Relaxed point defects in AlFe3Co4 (Im-3m)

Each is one defect in a periodic cell, named by the atoms that it adds and removes. Nearby atoms may have rearranged, and its site needn't be the most stable one. Unless it was free, the lattice is the bulk crystal's, which may come from another functional.

One Fe vacancy (Al8Co32Fe23, net moment 115.8 μB), relaxed in r2SCAN:
63
Lattice="5.6765 5.6765 -5.6765 5.6765 5.6765 5.6765 5.6765 -5.6765 5.6765" pbc="T T T"
Co 4.262 4.256 -4.253
Co 7.098 4.259 -4.25
Al 2.846 2.84 -2.831
Fe 5.716 5.706 -2.803
Fe 8.486 5.699 -2.799
Al 8.468 8.453 -2.776
Co 1.422 1.416 -1.414
Co 4.26 1.416 -1.415
Co 7.103 4.233 -1.42
Co 4.274 4.268 -1.414
Co 9.934 4.256 -1.413
Co 9.924 9.918 -1.419
Al 5.734 5.727 -0.051
Fe 2.842 -0.004 0.009
Al 5.673 -0.001 0.007
Fe 2.845 2.839 0.005
Fe 5.675 2.835 0.006
Fe 8.521 2.836 0.007
Fe 8.484 5.712 -0.035
Al 11.36 5.667 0.009
Fe 8.486 8.476 -0.022
Fe 11.355 8.515 0.008
Al 11.35 11.346 0.001
Co 4.248 1.419 1.435
Co 7.097 1.414 1.42
Co 9.942 1.423 1.431
Co 12.759 1.426 1.416
Co 9.945 4.243 1.434
Co 12.776 4.238 1.439
Co 4.26 4.254 1.423
Co 7.095 4.267 1.41
Co 7.103 7.097 1.444
Co 9.934 7.09 1.42
Fe 5.677 -2.838 2.84
Fe 5.679 -0.008 2.838
Fe 8.52 -0.005 2.838
Fe 5.678 2.838 2.838
Al 8.499 2.842 2.835
Fe 5.675 5.671 2.841
Fe 8.521 5.67 2.841
Fe 11.352 5.678 2.836
Fe 11.353 8.513 2.838
Co 11.375 2.81 2.866
Co 9.925 1.436 4.24
Co 4.26 -4.262 4.261
Co 7.1 -1.422 4.262
Co 4.283 1.41 4.267
Co 7.099 1.415 4.261
Co 9.942 4.245 4.254
Co 7.097 4.256 4.262
Co 12.759 4.261 4.251
Co 12.775 7.09 4.261
Fe 11.392 2.803 5.647
Fe 5.675 -2.836 5.675
Fe 8.522 -0.004 5.681
Fe 8.52 2.839 5.682
Fe 14.195 5.668 5.68
Co 7.1 1.414 7.099
Co 9.95 1.414 7.085
Co 12.774 4.25 7.094
Co 9.938 4.253 7.097
Fe 8.521 -0.005 8.514
Al 8.523 2.831 8.513

One Co vacancy (Al8Co31Fe24, net moment 115.8 μB), relaxed in r2SCAN:
63
Lattice="5.6765 5.6765 -5.6765 5.6765 5.6765 5.6765 5.6765 -5.6765 5.6765" pbc="T T T"
Co 4.269 4.269 -4.261
Fe 5.713 5.713 -2.87
Al 2.844 2.844 -2.842
Fe 5.673 2.84 -2.835
Co 4.254 1.419 -1.416
Co 7.096 1.418 -1.419
Co 4.257 4.257 -1.419
Co 7.096 4.26 -1.422
Co 7.09 7.09 -1.396
Fe 2.806 0.037 0.037
Fe 2.801 2.801 0.032
Fe 5.675 2.842 -0.004
Fe 8.516 2.842 -0.003
Al 5.671 5.671 0.004
Fe 8.518 5.673 -0.002
Fe 8.518 8.518 -0.001
Al 0.058 0.058 0.058
Co 4.254 -1.416 1.419
Co 7.096 -1.419 1.418
Co 4.28 1.414 1.414
Co 7.096 1.419 1.419
Co 9.911 1.424 1.424
Co 4.246 4.246 1.423
Co 7.095 4.257 1.42
Co 9.937 4.254 1.419
Co 7.096 7.096 1.419
Co 9.934 7.096 1.418
Al 2.844 -2.842 2.844
Fe 5.673 -2.835 2.84
Fe 2.801 0.032 2.801
Fe 5.675 -0.004 2.842
Fe 8.516 -0.003 2.842
Al 2.781 2.781 2.781
Fe 5.676 2.842 2.842
Al 8.511 2.844 2.844
Fe 11.385 2.801 2.801
Fe 5.673 5.673 2.839
Fe 8.518 5.673 2.84
Fe 11.349 5.675 2.842
Co 4.246 1.423 4.246
Co 12.776 4.246 4.246
Co 7.101 7.101 4.235
Co 4.269 -4.261 4.269
Co 4.257 -1.419 4.257
Co 7.096 -1.422 4.26
Co 7.095 1.42 4.257
Co 9.937 1.419 4.254
Co 4.257 4.257 4.257
Co 7.092 4.269 4.269
Co 9.934 4.257 4.257
Fe 5.713 -2.87 5.713
Al 5.671 0.004 5.671
Fe 8.518 -0.002 5.673
Fe 5.673 2.839 5.673
Fe 8.518 2.84 5.673
Fe 11.349 2.842 5.675
Al 11.357 5.671 5.671
Fe 14.192 5.673 5.673
Co 7.09 -1.396 7.09
Co 7.096 1.419 7.096
Co 9.934 1.418 7.096
Co 7.101 4.235 7.101
Fe 8.518 -0.001 8.518

One Al vacancy (Al7Co32Fe24, net moment 118.7 μB), relaxed in r2SCAN:
63
Lattice="5.6765 5.6765 -5.6765 5.6765 5.6765 5.6765 5.6765 -5.6765 5.6765" pbc="T T T"
Co 5.595 5.596 -5.595
Co 7.069 7.069 -4.272
Al 2.893 2.893 -2.893
Fe 5.644 2.871 -2.871
Fe 5.629 5.629 -2.896
Al 8.517 2.831 -2.831
Fe 8.505 5.678 -2.836
Al 8.507 8.507 -2.841
Co 1.402 1.403 -1.403
Co 4.252 1.428 -1.428
Co 7.096 1.417 -1.417
Co 9.948 1.393 -1.393
Co 4.258 4.259 -1.393
Co 7.088 4.255 -1.424
Co 9.933 4.255 -1.417
Co 7.093 7.093 -1.419
Co 9.932 7.101 -1.412
Fe 2.832 0.003 -0.003
Al 5.675 0.003 -0.003
Fe 8.573 -0.047 0.048
Fe 2.828 2.828 0.001
Fe 5.679 2.833 0.002
Fe 8.512 2.829 -0.001
Al 5.679 5.679 0.001
Fe 8.509 5.675 -0.003
Fe 8.547 8.548 0.032
Fe 11.305 8.573 0.048
Co 1.432 -1.412 1.412
Co 4.255 -1.421 1.421
Co 7.069 -1.418 1.418
Co 4.255 1.417 1.42
Co 7.1 1.412 1.421
Co 9.941 1.432 1.412
Co 4.255 4.255 1.421
Co 7.093 4.256 1.421
Co 9.932 4.256 1.421
Co 12.77 4.255 1.42
Co 7.104 7.104 1.425
Co 9.935 7.07 1.418
Co 12.765 7.101 1.421
Fe 5.675 -2.848 2.848
Fe 5.675 0.003 2.844
Fe 8.547 -0.032 2.806
Fe 5.677 2.836 2.848
Al 8.507 2.841 2.846
Fe 11.354 2.829 2.84
Fe 5.679 5.679 2.844
Fe 8.504 5.675 2.848
Fe 11.355 5.675 2.844
Fe 14.189 5.678 2.848
Co 7.104 -1.425 4.249
Co 4.264 4.264 4.245
Co 7.093 1.419 4.26
Co 9.932 1.412 4.253
Co 7.069 4.272 4.284
Co 9.932 4.256 4.26
Co 12.777 4.255 4.264
Fe 5.679 -2.844 5.674
Al 5.679 -0.001 5.674
Fe 8.509 0.003 5.678
Fe 8.505 2.836 5.675
Fe 11.351 2.833 5.674
Co 9.933 1.417 7.098
